Relaxed structures from a DFT study of the bcc Mo(110) / δ-Ni2Si(010) junction

They can include metastable forms and reference structures, such as a clean host or a free molecule. Learned potentials proposed many of the starting structures, and made any amorphous part.

The stack (45 Mo, 56 Ni and 28 Si atoms), relaxed in r2SCAN under constraints:
129
Lattice="8.3779 0 0 2.8114 7.8921 0 0 0 36" pbc="T T F"
Mo 0.934 1.315 6.5
Mo 3.727 1.315 6.5
Mo 6.519 1.315 6.5
Mo 2.802 3.946 6.5
Mo 5.595 3.946 6.5
Mo 8.387 3.946 6.5
Mo 4.67 6.577 6.5
Mo 7.463 6.577 6.5
Mo 10.255 6.577 6.5
Mo 0 0 8.683
Mo 2.793 0 8.683
Mo 5.585 0 8.683
Mo 1.868 2.631 8.683
Mo 4.661 2.631 8.683
Mo 7.453 2.631 8.683
Mo 3.736 5.261 8.683
Mo 6.529 5.261 8.683
Mo 9.321 5.261 8.683
Mo 0.935 1.312 10.872
Mo 3.728 1.317 10.876
Mo 6.522 1.314 10.874
Mo 2.805 3.944 10.873
Mo 5.595 3.945 10.878
Mo 8.386 3.948 10.875
Mo 4.67 6.581 10.879
Mo 7.459 6.583 10.874
Mo 10.251 6.576 10.878
Mo 3.74 5.257 13.047
Mo 9.318 5.272 13.033
Mo 5.584 0.009 13.072
Mo 8.378 0.006 13.076
Mo 1.865 2.627 13.057
Mo 4.67 2.628 13.067
Mo 7.453 2.63 13.067
Mo 6.518 5.256 13.052
Mo 5.607 7.879 13.075
Mo 0.946 1.295 15.243
Mo 2.729 3.918 15.157
Mo 5.533 3.914 15.233
Mo 8.322 3.961 15.169
Mo 4.706 6.525 15.215
Mo 7.526 6.612 15.2
Mo 10.335 6.621 15.206
Mo 6.567 1.34 15.282
Mo 3.705 1.352 15.257
Ni 9.423 3.476 17.335
Si 2.542 5.285 17.313
Si 5.198 1.359 17.397
Ni 6.79 3.141 17.429
Si 7.82 5.362 17.381
Ni 9.195 7.274 17.43
Ni 6.439 7.507 17.356
Ni 8.165 1.204 17.521
Si 2.231 1.498 17.455
Ni 3.743 3.245 17.457
Ni 5.438 5.196 17.476
Ni 3.904 7.135 17.5
Si 5.191 3.461 19.245
Ni 9.477 5.414 19.187
Si 10.721 7.398 19.248
Ni 6.41 1.281 19.342
Ni 3.881 1.484 19.306
Si 8.267 2.686 19.294
Ni 3.64 5.205 19.307
Si 5.444 6.635 19.31
Ni 7.092 4.667 19.425
Ni 1.478 0.735 19.454
Ni 2.145 3.2 19.478
Ni 7.709 7.14 19.452
Si 5.141 0.99 21.226
Ni 8.25 1.284 21.249
Ni 6.435 2.943 21.239
Ni 3.954 3.274 21.206
Ni 8.794 3.782 21.232
Si 2.353 4.948 21.191
Ni 5.47 5.234 21.235
Ni 3.64 6.882 21.218
Ni 9.535 7.209 21.201
Ni 6.006 7.722 21.243
Si 2.172 1.863 21.287
Si 7.759 5.806 21.266
Ni 1.532 0.715 23.135
Ni 6.411 1.212 23.122
Ni 3.885 1.585 23.112
Si 8.161 2.633 23.115
Ni 2.034 3.238 23.127
Si 5.195 3.508 23.113
Ni 7.127 4.667 23.129
Ni 3.617 5.159 23.11
Ni 9.479 5.528 23.104
Si 5.374 6.571 23.116
Ni 7.632 7.183 23.123
Si 10.791 7.444 23.106
Si 5.116 1.007 25.003
Ni 8.285 1.271 25.003
Si 2.159 1.876 25.003
Ni 6.441 2.925 25.003
Ni 3.912 3.296 25.003
Ni 8.784 3.779 25.003
Si 2.332 4.953 25.003
Ni 5.502 5.217 25.003
Si 7.754 5.822 25.003
Ni 3.658 6.871 25.003
Ni 9.506 7.242 25.003
Ni 6.001 7.725 25.003
Ni 1.535 0.727 26.888
Ni 6.408 1.209 26.888
Ni 3.878 1.58 26.888
Si 8.16 2.629 26.888
Ni 2.034 3.234 26.888
Si 5.204 3.498 26.888
Ni 7.13 4.673 26.888
Ni 3.625 5.155 26.888
Ni 9.473 5.526 26.888
Si 5.377 6.575 26.888
Ni 7.629 7.18 26.888
Si 10.799 7.444 26.888
Si 5.116 1.007 28.772
Ni 8.285 1.271 28.772
Si 2.159 1.876 28.772
Ni 6.441 2.925 28.772
Ni 3.912 3.296 28.772
Ni 8.784 3.779 28.772
Si 2.332 4.953 28.772
Ni 5.502 5.217 28.772
Si 7.754 5.822 28.772
Ni 3.658 6.871 28.772
Ni 9.506 7.242 28.772
Ni 6.001 7.725 28.772

The stack (45 Mo, 56 Ni and 28 Si atoms), relaxed in r2SCAN under constraints:
129
Lattice="8.3779 0 0 2.8114 7.8921 0 0 0 36" pbc="T T F"
Mo 0.934 1.315 6.5
Mo 3.727 1.315 6.5
Mo 6.519 1.315 6.5
Mo 2.802 3.946 6.5
Mo 5.595 3.946 6.5
Mo 8.387 3.946 6.5
Mo 4.67 6.577 6.5
Mo 7.463 6.577 6.5
Mo 10.255 6.577 6.5
Mo 0 0 8.683
Mo 2.793 0 8.683
Mo 5.585 0 8.683
Mo 1.868 2.631 8.683
Mo 4.661 2.631 8.683
Mo 7.453 2.631 8.683
Mo 3.736 5.261 8.683
Mo 6.529 5.261 8.683
Mo 9.321 5.261 8.683
Mo 0.937 1.313 10.879
Mo 3.712 1.315 10.878
Mo 6.525 1.318 10.87
Mo 2.799 3.942 10.878
Mo 5.586 3.938 10.867
Mo 8.395 3.949 10.875
Mo 4.662 6.576 10.88
Mo 7.459 6.572 10.875
Mo 10.26 6.58 10.874
Mo 5.577 0.013 13.017
Mo 4.64 2.628 13.037
Mo 7.494 2.622 13.046
Mo 6.517 5.263 13.033
Mo 0.01 0.006 13.082
Mo 2.756 0.013 13.08
Mo 1.882 2.636 13.11
Mo 9.355 5.244 13.072
Mo 3.714 5.259 13.093
Mo 6.517 1.353 15.141
Mo 5.627 3.904 15.128
Mo 7.444 6.534 15.113
Mo 3.72 1.291 15.221
Mo 8.41 3.983 15.211
Mo 10.179 6.614 15.203
Mo 4.606 6.52 15.256
Mo 0.934 1.34 15.403
Mo 2.877 3.89 15.356
Si 5.291 0.268 17.122
Ni 7.507 0.307 17.326
Si 7.693 2.557 17.293
Ni 6.829 4.624 17.278
Ni 2.744 5.832 17.322
Ni 6.229 7 17.298
Ni 5.273 2.566 17.377
Ni 1.377 3.612 17.407
Si 4.629 4.804 17.379
Ni 8.732 5.948 17.372
Ni 2.907 1.625 17.54
Si 4.15 7.76 17.579
Ni 3.317 3.637 19.038
Si 7.008 6.071 19.243
Si 1.457 2.253 19.313
Ni 8.21 3.955 19.308
Si 10.04 5.4 19.275
Ni 8.897 7.448 19.33
Si 4.447 1.552 19.351
Ni 6.734 1.963 19.38
Ni 5.673 4.153 19.442
Ni 4.023 5.997 19.409
Ni 2.75 0.035 19.485
Ni 0.188 0.331 19.528
Si 6.833 0.608 21.238
Si 7.022 3.71 21.239
Ni 1.775 3.996 21.15
Si 4.017 4.533 21.168
Ni 8.324 5.669 21.185
Ni 5.819 5.959 21.234
Ni 4.561 0.055 21.264
Ni 2.73 1.736 21.256
Ni 8.586 2.076 21.26
Ni 5.097 2.527 21.295
Ni 10.662 6.459 21.252
Si 4.251 7.61 21.301
Ni 0.182 0.328 23.14
Si 4.45 1.388 23.14
Ni 6.724 1.979 23.14
Si 1.498 2.259 23.128
Ni 3.417 3.441 23.103
Ni 8.301 3.92 23.117
Ni 5.773 4.272 23.139
Si 10.06 5.311 23.111
Ni 3.929 5.917 23.112
Si 7.105 6.183 23.11
Ni 9.023 7.358 23.127
Ni 5.534 7.838 23.148
Ni 4.589 0.012 25.01
Si 6.841 0.617 25.01
Ni 2.745 1.666 25.01
Ni 8.594 2.037 25.01
Ni 5.088 2.52 25.01
Si 7.014 3.694 25.01
Ni 1.806 3.958 25.01
Si 4.058 4.563 25.01
Ni 8.34 5.612 25.01
Ni 5.81 5.983 25.01
Ni 2.305 6.466 25.01
Si 4.231 7.64 25.01
Ni 0.182 0.321 26.895
Si 4.464 1.37 26.895
Ni 6.716 1.975 26.895
Si 1.508 2.239 26.895
Ni 3.434 3.414 26.895
Ni 8.306 3.896 26.895
Ni 5.777 4.267 26.895
Si 10.059 5.316 26.895
Ni 3.933 5.921 26.895
Si 7.103 6.185 26.895
Ni 9.029 7.36 26.895
Ni 5.523 7.842 26.895
Ni 4.589 0.012 28.78
Si 6.841 0.617 28.78
Ni 2.745 1.666 28.78
Ni 8.594 2.037 28.78
Ni 5.088 2.52 28.78
Si 7.014 3.694 28.78
Ni 1.806 3.958 28.78
Si 4.058 4.563 28.78
Ni 8.34 5.612 28.78
Ni 5.81 5.983 28.78
Ni 2.305 6.466 28.78
Si 4.231 7.64 28.78

The stack (45 Mo, 56 Ni and 28 Si atoms), relaxed in r2SCAN under constraints:
129
Lattice="8.3779 0 0 2.8114 7.8921 0 0 0 36" pbc="T T F"
Mo 0.934 1.315 6.5
Mo 3.727 1.315 6.5
Mo 6.519 1.315 6.5
Mo 2.802 3.946 6.5
Mo 5.595 3.946 6.5
Mo 8.387 3.946 6.5
Mo 4.67 6.577 6.5
Mo 7.463 6.577 6.5
Mo 10.255 6.577 6.5
Mo 0 0 8.683
Mo 2.793 0 8.683
Mo 5.585 0 8.683
Mo 1.868 2.631 8.683
Mo 4.661 2.631 8.683
Mo 7.453 2.631 8.683
Mo 3.736 5.261 8.683
Mo 6.529 5.261 8.683
Mo 9.321 5.261 8.683
Mo 0.931 1.313 10.873
Mo 3.722 1.32 10.878
Mo 6.519 1.322 10.873
Mo 5.597 3.946 10.878
Mo 8.388 3.943 10.878
Mo 2.797 3.951 10.876
Mo 4.674 6.579 10.87
Mo 7.467 6.581 10.874
Mo 10.25 6.576 10.88
Mo 4.653 2.629 13.048
Mo 3.725 5.244 13.047
Mo 6.555 5.268 13.044
Mo 5.606 7.89 13.045
Mo 5.594 0.028 13.077
Mo 1.846 2.63 13.075
Mo 7.475 2.633 13.08
Mo 9.315 5.271 13.09
Mo 11.176 7.882 13.054
Mo 4.685 6.521 15.147
Mo 0.903 1.186 15.201
Mo 3.677 1.33 15.249
Mo 6.482 1.352 15.225
Mo 2.792 3.883 15.218
Mo 5.627 3.945 15.157
Mo 7.5 6.709 15.239
Mo 8.437 4.056 15.306
Mo 10.294 6.556 15.26
Si 1.685 2.219 17.255
Ni 4.735 5.061 17.311
Si 6.94 5.541 17.323
Ni 5.618 7.616 17.3
Ni 5.093 0.78 17.426
Ni 7.738 1.006 17.413
Ni 3.835 2.852 17.424
Si 6.208 2.876 17.412
Si 3.376 6.948 17.381
Ni 2.215 4.778 17.522
Ni 9.075 6.627 17.5
Ni 8.329 3.604 17.729
Ni 1.179 0.64 19.148
Si 3.41 1.152 19.133
Si 6.394 0.321 19.319
Si 3.701 4.305 19.304
Si 8.975 5.112 19.31
Ni 7.273 6.957 19.262
Ni 5.192 2.502 19.446
Ni 1.766 3.068 19.378
Ni 6.666 4.491 19.361
Ni 4.914 6.266 19.408
Ni 2.391 6.554 19.399
Ni 7.702 2.212 19.558
Ni 2.791 0.09 21.134
Si 1.063 1.894 21.198
Ni 3.334 2.519 21.225
Ni 8.402 3.961 21.238
Ni 4.884 4.475 21.239
Ni 2.367 4.803 21.215
Si 6.622 5.917 21.208
Ni 8.878 6.444 21.22
Ni 7.684 0.452 21.257
Ni 5.15 0.826 21.265
Si 6.438 2.816 21.304
Si 3.707 6.74 21.254
Si 6.381 0.279 23.124
Ni 1.185 0.554 23.1
Si 3.42 1.149 23.095
Ni 7.707 2.199 23.125
Ni 5.153 2.588 23.142
Ni 1.675 3.053 23.106
Si 3.588 4.246 23.11
Ni 6.773 4.51 23.108
Si 9.026 5.098 23.11
Ni 4.929 6.163 23.127
Ni 2.394 6.52 23.12
Ni 7.263 7.01 23.113
Ni 2.8 0.012 25
Ni 7.673 0.494 25
Ni 5.143 0.866 25
Si 1.048 1.914 25
Ni 3.299 2.52 25
Si 6.469 2.784 25
Ni 8.395 3.958 25
Ni 4.89 4.44 25
Ni 2.36 4.812 25
Si 6.642 5.861 25
Ni 8.894 6.466 25
Si 3.686 6.73 25
Si 6.381 0.292 26.885
Ni 1.173 0.556 26.885
Si 3.424 1.161 26.885
Ni 7.706 2.21 26.885
Ni 5.177 2.582 26.885
Ni 1.671 3.064 26.885
Si 3.597 4.238 26.885
Ni 6.767 4.502 26.885
Si 9.019 5.108 26.885
Ni 4.923 6.156 26.885
Ni 2.393 6.528 26.885
Ni 7.266 7.01 26.885
Ni 2.8 0.012 28.769
Ni 7.673 0.494 28.769
Ni 5.143 0.866 28.769
Si 1.048 1.914 28.769
Ni 3.299 2.52 28.769
Si 6.469 2.784 28.769
Ni 8.395 3.958 28.769
Ni 4.89 4.44 28.769
Ni 2.36 4.812 28.769
Si 6.642 5.861 28.769
Ni 8.894 6.466 28.769
Si 3.686 6.73 28.769

One of the parted halves (45 Mo atoms), relaxed in r2SCAN with the first 18 atoms held:
45
Lattice="8.3779 0 0 2.8114 7.8921 0 0 0 36" pbc="T T F"
Mo 0.934 1.315 6.5
Mo 3.727 1.315 6.5
Mo 6.519 1.315 6.5
Mo 2.802 3.946 6.5
Mo 5.595 3.946 6.5
Mo 8.387 3.946 6.5
Mo 4.67 6.577 6.5
Mo 7.463 6.577 6.5
Mo 10.255 6.577 6.5
Mo 0 0 8.683
Mo 2.793 0 8.683
Mo 5.585 0 8.683
Mo 1.868 2.631 8.683
Mo 4.661 2.631 8.683
Mo 7.453 2.631 8.683
Mo 3.736 5.261 8.683
Mo 6.529 5.261 8.683
Mo 9.321 5.261 8.683
Mo 0.934 1.315 10.873
Mo 3.727 1.315 10.873
Mo 6.519 1.315 10.873
Mo 2.802 3.946 10.873
Mo 5.595 3.946 10.873
Mo 8.387 3.946 10.873
Mo 4.67 6.577 10.873
Mo 7.463 6.577 10.873
Mo 10.255 6.576 10.873
Mo 0 0 13.082
Mo 2.793 0 13.082
Mo 5.586 0 13.082
Mo 1.868 2.631 13.082
Mo 4.661 2.631 13.082
Mo 7.453 2.631 13.082
Mo 3.736 5.262 13.082
Mo 6.529 5.261 13.082
Mo 9.321 5.262 13.082
Mo 0.934 1.316 15.134
Mo 3.727 1.315 15.134
Mo 6.52 1.316 15.135
Mo 2.802 3.946 15.134
Mo 5.595 3.946 15.134
Mo 8.387 3.947 15.134
Mo 4.67 6.576 15.134
Mo 7.463 6.577 15.134
Mo 10.255 6.578 15.135

One of the parted halves (56 Ni and 28 Si atoms), relaxed in r2SCAN with the first 36 atoms held:
84
Lattice="8.3779 0 0 2.8114 7.8921 0 0 0 36" pbc="T T F"
Si 5.116 1.007 25.003
Ni 8.285 1.271 25.003
Si 2.159 1.876 25.003
Ni 6.441 2.925 25.003
Ni 3.912 3.296 25.003
Ni 8.784 3.779 25.003
Si 2.332 4.953 25.003
Ni 5.502 5.217 25.003
Si 7.754 5.822 25.003
Ni 3.658 6.871 25.003
Ni 9.506 7.242 25.003
Ni 6.001 7.725 25.003
Ni 1.535 0.727 26.888
Ni 6.408 1.209 26.888
Ni 3.878 1.58 26.888
Si 8.16 2.629 26.888
Ni 2.034 3.234 26.888
Si 5.204 3.498 26.888
Ni 7.13 4.673 26.888
Ni 3.625 5.155 26.888
Ni 9.473 5.526 26.888
Si 5.377 6.575 26.888
Ni 7.629 7.18 26.888
Si 10.799 7.444 26.888
Si 5.116 1.007 28.772
Ni 8.285 1.271 28.772
Si 2.159 1.876 28.772
Ni 6.441 2.925 28.772
Ni 3.912 3.296 28.772
Ni 8.784 3.779 28.772
Si 2.332 4.953 28.772
Ni 5.502 5.217 28.772
Si 7.754 5.822 28.772
Ni 3.658 6.871 28.772
Ni 9.506 7.242 28.772
Ni 6.001 7.725 28.772
Ni 3.838 2.765 17.297
Ni 9.299 3.684 17.301
Ni 9.433 6.71 17.297
Ni 6.516 7.631 17.301
Si 5.605 1.032 17.366
Si 1.965 1.432 17.366
Si 2.821 4.978 17.366
Si 7.56 5.378 17.366
Ni 8.045 1.06 17.56
Ni 6.715 3.079 17.56
Ni 5.262 5.006 17.56
Ni 3.932 7.025 17.56
Si 8.354 2.679 19.182
Si 5.089 3.336 19.184
Si 5.571 6.625 19.182
Si 10.683 7.282 19.184
Ni 3.902 1.322 19.318
Ni 2.272 3.126 19.31
Ni 9.496 5.268 19.318
Ni 7.866 7.072 19.31
Ni 1.441 0.679 19.479
Ni 6.483 1.285 19.481
Ni 7.036 4.625 19.48
Ni 3.7 5.231 19.481
Si 5.145 0.962 21.237
Si 2.192 1.835 21.235
Ni 3.967 3.234 21.188
Ni 8.825 3.704 21.186
Si 2.361 4.908 21.237
Si 7.787 5.781 21.235
Ni 9.562 7.18 21.188
Ni 6.042 7.65 21.186
Ni 8.255 1.268 21.284
Ni 6.455 2.954 21.285
Ni 5.472 5.214 21.285
Ni 3.672 6.9 21.285
Ni 1.537 0.724 23.128
Ni 6.412 1.208 23.129
Ni 3.888 1.565 23.103
Si 8.165 2.64 23.113
Ni 2.046 3.221 23.102
Si 5.194 3.498 23.114
Ni 7.131 4.67 23.128
Ni 3.629 5.154 23.129
Ni 9.483 5.512 23.103
Si 5.382 6.586 23.113
Ni 7.64 7.167 23.102
Si 10.789 7.444 23.114
